Relaxed structures: I-42d CuBS2(110) on R-3c ZnCO3(10-14)

2 cells of CuBS2(110) on 2 of ZnCO3(10-14), with [1-10] along [20-2-1]; the film is strained by +3.7% and +3.1% in the plane and −1.7% along its normal. The learned potential PET-MAD placed the film on the substrate, for up to three pairs of terminations. DFT then relaxed up to 6 Å on each side of the interface, with the rest of the substrate held and the rest of the film rigid, and the same atoms of each slab alone.

The interface (22 B, 28 C, 22 Cu, 84 O, 44 S and 28 Zn atoms), relaxed in r2SCAN+rVV10:
228
Lattice="0 7.2952 0 -9.2945 0 0 0 0 51.2" pbc="T T F"
O -6.243 1.398 6.892
O -1.596 1.398 6.892
O -7.703 5.046 6.893
O -3.056 5.046 6.893
O -8.207 2.249 7.512
O -3.56 2.249 7.512
O -5.739 5.897 7.51
O -1.092 5.897 7.51
C -6.908 2.235 7.558
C -2.261 2.235 7.558
C -7.038 5.883 7.558
C -2.391 5.883 7.558
Zn -4.696 0.435 7.725
Zn -0.049 0.435 7.725
Zn -9.251 4.083 7.726
Zn -4.604 4.083 7.726
O -6.307 3.118 8.323
O -1.66 3.118 8.323
O -7.638 6.766 8.322
O -2.991 6.766 8.322
O -5.31 0.772 9.651
O -0.663 0.772 9.651
O -8.633 4.419 9.65
O -3.986 4.419 9.65
O -8.02 1.609 10.34
O -3.373 1.609 10.34
Zn -6.951 3.419 10.332
Zn -2.304 3.419 10.332
O -5.923 5.256 10.339
O -1.276 5.256 10.339
Zn -6.993 7.067 10.332
Zn -2.346 7.067 10.332
C -4.655 1.608 10.374
C -0.008 1.608 10.374
C -9.287 5.255 10.373
C -4.64 5.255 10.373
O -5.29 2.437 11.118
O -0.642 2.437 11.118
O -8.654 6.084 11.118
O -4.006 6.084 11.118
O -6.326 0.103 12.332
O -1.679 0.103 12.332
O -7.616 3.751 12.332
O -2.968 3.751 12.332
O -8.26 0.925 13.089
C -6.971 0.925 13.089
O -3.613 0.925 13.089
C -2.324 0.925 13.089
Zn -4.647 2.749 13.089
Zn 0 2.749 13.089
C -6.971 4.572 13.089
O -5.681 4.572 13.089
C -2.324 4.572 13.089
O -1.034 4.572 13.089
Zn -4.647 6.396 13.089
Zn 0 6.396 13.089
O -6.326 1.746 13.845
O -1.679 1.746 13.845
O -7.616 5.394 13.845
O -2.968 5.394 13.845
O -8.65 3.064 15.059
O -4.003 3.064 15.059
O -5.292 6.711 15.059
O -0.645 6.711 15.059
O -8.005 0.238 15.815
C -4.647 0.238 15.815
O -3.358 0.238 15.815
C 0 0.238 15.815
Zn -6.971 2.062 15.815
Zn -2.324 2.062 15.815
O -5.937 3.885 15.815
C -4.647 3.885 15.815
O -1.29 3.885 15.815
C 0 3.885 15.815
Zn -6.971 5.709 15.815
Zn -2.324 5.709 15.815
O -5.292 1.059 16.572
O -0.645 1.059 16.572
O -8.65 4.707 16.572
O -4.003 4.707 16.572
O -7.616 2.377 17.785
O -2.968 2.377 17.785
O -6.326 6.024 17.785
O -1.679 6.024 17.785
Zn -4.647 1.374 18.542
Zn 0 1.374 18.542
C -6.971 3.198 18.542
O -5.681 3.198 18.542
C -2.324 3.198 18.542
O -1.034 3.198 18.542
Zn -4.647 5.022 18.542
Zn 0 5.022 18.542
O -8.26 6.846 18.542
C -6.971 6.846 18.542
O -3.613 6.846 18.542
C -2.324 6.846 18.542
O -6.326 0.372 19.298
O -1.679 0.372 19.298
O -7.616 4.02 19.298
O -2.968 4.02 19.298
O -8.635 1.682 20.544
O -4.016 1.654 20.5
O -5.314 5.327 20.516
O -0.615 5.352 20.526
O -5.945 2.5 21.234
C -4.658 2.495 21.226
Zn -2.311 4.349 21.236
Zn -6.958 0.698 21.293
Zn -2.327 0.67 21.279
O -1.281 2.504 21.262
C 0.001 2.495 21.291
Zn -6.983 4.324 21.295
C -4.672 6.147 21.27
C -9.277 6.186 21.275
O -7.987 6.192 21.273
O -3.387 6.159 21.254
O -4.011 3.336 21.945
O -5.318 6.942 22.049
O -0.621 7.009 22.02
O -8.654 3.306 22.064
O -2.972 0.972 23.236
O -1.692 4.631 23.178
O -6.409 4.487 23.347
O -7.706 1.158 23.586
O -5.584 1.77 23.814
Zn -4.628 3.642 23.871
O -8.281 5.541 23.891
C -2.343 1.836 23.957
O -1.056 1.818 23.985
Zn -0.1 3.714 23.959
O -3.61 5.429 23.959
C -6.995 5.469 23.987
C -2.314 5.455 23.968
Zn -4.598 7.202 24.057
Zn -0.074 7.291 24.106
C -6.768 1.642 24.279
O -2.983 2.71 24.642
O -1.684 6.241 24.721
O -6.344 6.29 24.678
O -6.882 2.04 25.518
S -8.926 3.763 26.265
S -4.16 0.312 26.399
B -7.828 2.238 26.58
S -8.981 0.558 26.697
Cu -3.236 2.421 26.745
S -4.412 4.408 26.775
Cu -8.071 5.759 26.828
B -3.509 6.097 27.115
S -1.952 6.046 28.123
Cu -5.46 0.386 28.242
S -6.637 2.398 28.166
Cu -0.808 4.042 28.203
B -0.837 0.404 28.276
B -5.522 4.017 28.326
S -1.929 2.042 28.486
S -6.621 5.675 28.509
S -8.953 0.213 29.849
S -4.302 3.837 29.865
B -3.131 2.235 30.036
Cu -3.189 5.848 30.032
B -7.797 5.899 30.042
Cu -7.848 2.245 30.054
S -4.279 0.612 30.203
S -8.953 4.275 30.192
S -1.967 2.445 31.59
S -6.614 6.093 31.59
B -5.465 0.417 31.765
Cu -0.843 0.418 31.767
Cu -5.49 4.066 31.767
B -0.818 4.065 31.765
S -6.617 2.038 31.939
S -1.97 5.685 31.939
S -4.294 0.212 33.32
S -8.941 3.86 33.32
B -7.789 2.241 33.494
Cu -3.165 2.238 33.492
Cu -7.812 5.886 33.492
B -3.142 5.888 33.494
S -8.938 0.619 33.669
S -4.291 4.266 33.669
S -6.614 2.445 35.048
S -1.967 6.093 35.048
Cu -5.49 0.418 35.225
B -0.818 0.417 35.224
B -5.465 4.065 35.224
Cu -0.843 4.066 35.225
S -1.97 2.038 35.398
S -6.617 5.685 35.398
S -8.941 0.212 36.778
S -4.294 3.86 36.778
Cu -7.812 2.238 36.951
B -3.142 2.241 36.953
B -7.789 5.888 36.953
Cu -3.165 5.886 36.951
S -4.291 0.619 37.128
S -8.938 4.266 37.128
S -1.967 2.445 38.507
S -6.614 6.093 38.507
B -5.465 0.417 38.682
Cu -0.843 0.418 38.684
Cu -5.49 4.066 38.684
B -0.818 4.065 38.682
S -6.617 2.038 38.857
S -1.97 5.685 38.857
S -4.284 0.216 40.242
S -8.931 3.864 40.242
B -7.792 2.239 40.4
Cu -3.171 2.266 40.423
Cu -7.819 5.913 40.423
B -3.144 5.886 40.4
S -8.958 0.632 40.583
S -4.311 4.28 40.583
S -6.618 2.447 41.941
S -1.971 6.095 41.941
B -0.858 0.432 42.147
B -5.505 4.079 42.147
Cu -5.3 0.553 42.262
Cu -0.653 4.2 42.262
S -1.941 2.103 42.36
S -6.588 5.75 42.36
B -3.509 2.057 43.391
B -8.156 5.704 43.391
Cu -8.181 2.293 43.527
Cu -3.534 5.941 43.527
S -9.053 0.123 43.701
S -4.405 3.77 43.701
S -4.219 0.664 44.255
S -8.866 4.312 44.255

The strained slab of I-42d CuBS2(110) alone (22 B, 22 Cu and 44 S atoms), relaxed in r2SCAN+rVV10:
88
Lattice="0 7.2952 0 -9.2945 0 0 0 0 32" pbc="T T F"
S -4.251 0.202 6.958
S -8.898 3.851 6.957
S -9.074 0.74 7.527
S -4.426 4.387 7.527
Cu -3.547 2.215 7.669
Cu -8.193 5.863 7.669
B -8.194 2.464 7.849
B -3.546 6.11 7.849
Cu -5.358 0.351 8.937
S -6.615 2.417 8.874
Cu -0.707 3.994 8.937
S -1.967 6.064 8.874
B -0.881 0.436 9.081
B -5.528 4.084 9.081
S -1.995 2.073 9.275
S -6.643 5.721 9.275
S -8.982 0.243 10.649
S -4.335 3.891 10.649
Cu -7.852 2.251 10.797
B -3.167 2.29 10.82
B -7.814 5.937 10.821
Cu -3.204 5.898 10.797
S -4.312 0.658 10.976
S -8.96 4.306 10.977
S -1.993 2.48 12.367
S -6.64 6.128 12.367
B -5.491 0.452 12.543
Cu -0.869 0.453 12.544
Cu -5.517 4.101 12.544
B -0.844 4.1 12.543
S -6.643 2.073 12.717
S -1.996 5.72 12.717
S -4.32 0.247 14.098
S -8.967 3.895 14.098
B -7.815 2.276 14.272
Cu -3.191 2.273 14.27
Cu -7.838 5.921 14.27
B -3.168 5.923 14.272
S -8.964 0.654 14.447
S -4.317 4.301 14.447
S -6.64 2.48 15.826
S -1.993 6.128 15.826
Cu -5.517 0.453 16.003
B -0.844 0.452 16.001
B -5.491 4.1 16.001
Cu -0.869 4.101 16.003
S -1.996 2.073 16.176
S -6.643 5.72 16.176
S -8.967 0.247 17.556
S -4.32 3.895 17.556
Cu -7.838 2.273 17.729
B -3.168 2.276 17.731
B -7.815 5.923 17.731
Cu -3.191 5.921 17.729
S -4.317 0.654 17.906
S -8.964 4.301 17.906
S -1.993 2.48 19.285
S -6.64 6.128 19.285
B -5.491 0.452 19.46
Cu -0.869 0.453 19.462
Cu -5.517 4.101 19.462
B -0.844 4.1 19.46
S -6.643 2.073 19.635
S -1.996 5.72 19.635
S -4.31 0.251 21.019
S -8.957 3.899 21.019
B -7.818 2.274 21.178
Cu -3.198 2.301 21.201
Cu -7.845 5.948 21.201
B -3.171 5.921 21.178
S -8.984 0.668 21.361
S -4.337 4.315 21.361
S -6.645 2.483 22.719
S -1.997 6.13 22.719
B -0.884 0.467 22.925
B -5.531 4.114 22.925
Cu -5.326 0.588 23.04
Cu -0.679 4.236 23.04
S -1.967 2.138 23.138
S -6.614 5.785 23.138
B -3.535 2.092 24.169
B -8.183 5.739 24.169
Cu -8.208 2.328 24.305
Cu -3.561 5.976 24.305
S -9.079 0.158 24.479
S -4.431 3.805 24.479
S -4.245 0.699 25.033
S -8.892 4.347 25.033
